Relaxed crystal structures

Li2GeSe3 (P21/c), relaxed in r2SCAN+rVV10:
{"group": "P2_1/c", "cell": {"a": 7.245, "b": 6.305, "c": 14.537, "beta": 120.1}, "sites": [["Li", "4e", 0.3276, 0.6809, 0.1615], ["Li", "4e", 0.6726, 0.7002, -0.0052], ["Ge", "4e", 0.0017, 0.187, 0.1676], ["Se", "4e", 0.0017, 0.8008, 0.1747], ["Se", "4e", 0.3179, 0.2775, 0.1769], ["Se", "4e", 0.6899, 0.2795, 0.017]]}

Cs2GeSe3 (C2/m), relaxed in r2SCAN:
{"group": "C2/m", "cell": {"a": 14.415, "b": 7.489, "c": 12.09, "beta": 134.55}, "sites": [["Cs", "4i", 0.2787, 0.5, 0.362], ["Cs", "4i", 0.8785, 0.5, 0.1808], ["Ge", "4i", 0.0653, 0, 0.1811], ["Se", "4i", 0.2866, 0, 0.3954], ["Se", "4i", -0.0661, 0, 0.2258], ["Se", "4g", 0, 0.2388, 0]]}

Ba2GeSe3 (P31), relaxed in r2SCAN:
{"group": "P3_1", "cell": {"a": 7.726, "c": 11.896}, "sites": [["Ba", "3a", 0.1108, 0.5644, 0], ["Ba", "3a", 0.4473, 0.2213, 0.0009], ["Ge", "3a", 0.7937, 0.892, 0.0633], ["Se", "3a", 0.0888, 0.204, 0.1601], ["Se", "3a", 0.4929, 0.8899, 0.1556], ["Se", "3a", 0.7789, 0.5792, 0.1668]]}

Sr2SnSe3 (C2/m), relaxed in r2SCAN+rVV10:
{"group": "C2/m", "cell": {"a": 7.566, "b": 13.105, "c": 7.577, "beta": 109.43}, "sites": [["Sr", "2a", 0, 0, 0], ["Sr", "2d", 0, 0.5, 0.5], ["Sr", "4g", 0, 0.3326, 0], ["Sn", "4h", 0, 0.1665, 0.5], ["Se", "4i", 0.2455, 0, 0.7466], ["Se", "8j", 0.2496, 0.1683, 0.2538]]}

Li2GeSe3 (Cmc21), relaxed in r2SCAN+rVV10:
{"group": "Cmc2_1", "cell": {"a": 12.408, "b": 21.345, "c": 6.432}, "sites": [["Li", "8b", 0.1791, 0.1201, 0.9973], ["Li", "8b", 0.1657, 0.4518, 0.9606], ["Li", "8b", 0.1636, 0.7821, 0.975], ["Ge", "4a", 0, 0.0522, 0.2997], ["Ge", "4a", 0, 0.3887, 0.4564], ["Ge", "4a", 0, 0.7203, 0.4601], ["Se", "8b", 0.1573, 0.1029, 0.389], ["Se", "8b", 0.1581, 0.4353, 0.3509], ["Se", "8b", 0.1585, 0.7682, 0.3634], ["Se", "4a", 0, 0.0546, 0.9175], ["Se", "4a", 0, 0.3871, 0.8369], ["Se", "4a", 0, 0.7188, 0.8409]]}

Li2SiSe3 (Cmc21), relaxed in r2SCAN+rVV10:
{"group": "Cmc2_1", "cell": {"a": 12.276, "b": 21.3, "c": 6.282}, "sites": [["Li", "8b", 0.1767, 0.1193, 0.99], ["Li", "8b", 0.1648, 0.4507, 0.9556], ["Li", "8b", 0.1632, 0.782, 0.9669], ["Si", "4a", 0, 0.0526, 0.3027], ["Si", "4a", 0, 0.388, 0.453], ["Si", "4a", 0, 0.7201, 0.4558], ["Se", "8b", 0.1528, 0.1019, 0.3918], ["Se", "8b", 0.1536, 0.4348, 0.356], ["Se", "8b", 0.1541, 0.7675, 0.3652], ["Se", "4a", 0, 0.0504, 0.9251], ["Se", "4a", 0, 0.3832, 0.8294], ["Se", "4a", 0, 0.7154, 0.8324]]}

Li2SnSe3 (Cmc21), relaxed in r2SCAN+rVV10:
{"group": "Cmc2_1", "cell": {"a": 12.661, "b": 21.722, "c": 6.726}, "sites": [["Li", "8b", 0.1812, 0.1193, 0.008], ["Li", "8b", 0.1698, 0.4501, 0.9904], ["Li", "8b", 0.1654, 0.7804, 1.0026], ["Sn", "4a", 0, 0.0553, 0.3188], ["Sn", "4a", 0, 0.3927, 0.4805], ["Sn", "4a", 0, 0.7227, 0.483], ["Se", "8b", 0.1682, 0.1096, 0.3866], ["Se", "8b", 0.1665, 0.4408, 0.3655], ["Se", "8b", 0.1672, 0.7716, 0.3754], ["Se", "4a", 0, 0.0584, 0.9252], ["Se", "4a", 0, 0.392, 0.8699], ["Se", "4a", 0, 0.722, 0.8727]]}

Na2SnSe3 (Cmc21), relaxed in r2SCAN+rVV10:
{"group": "Cmc2_1", "cell": {"a": 14.278, "b": 8.252, "c": 6.202}, "sites": [["Na", "8b", 0.1669, 0.3422, 0.99], ["Sn", "4a", 0, 0.1701, 0.5486], ["Se", "8b", 0.1507, 0.3087, 0.475], ["Se", "4a", 0, 0.1356, 0.9649]]}

Li2GeSe3 (Cmc21), relaxed in r2SCAN:
{"group": "Cmc2_1", "cell": {"a": 12.455, "b": 21.532, "c": 6.487}, "sites": [["Li", "8b", 0.1788, 0.1199, 0.9973], ["Li", "8b", 0.1659, 0.4512, 0.9654], ["Li", "8b", 0.1631, 0.7816, 0.9781], ["Ge", "4a", 0, 0.053, 0.3062], ["Ge", "4a", 0, 0.3889, 0.4576], ["Ge", "4a", 0, 0.7203, 0.4607], ["Se", "8b", 0.1574, 0.1039, 0.3878], ["Se", "8b", 0.1575, 0.4359, 0.3552], ["Se", "8b", 0.1579, 0.7682, 0.3658], ["Se", "4a", 0, 0.0527, 0.9266], ["Se", "4a", 0, 0.3862, 0.8365], ["Se", "4a", 0, 0.7176, 0.8399]]}

Li2GeSe3 (P21/c), relaxed in r2SCAN+rVV10:
{"group": "P2_1/c", "cell": {"a": 7.121, "b": 13.854, "c": 6.262, "beta": 119.03}, "sites": [["Li", "4e", 0.1051, 0.1746, 0.623], ["Li", "4e", 0.8252, 0.044, 1.0497], ["Ge", "4e", 0.4995, 0.1683, 0.359], ["Se", "4e", 0.5239, 0.1655, 0.7603], ["Se", "4e", 0.1462, 0.1371, 0.055], ["Se", "4e", 0.7712, 0.0646, 0.4148]]}
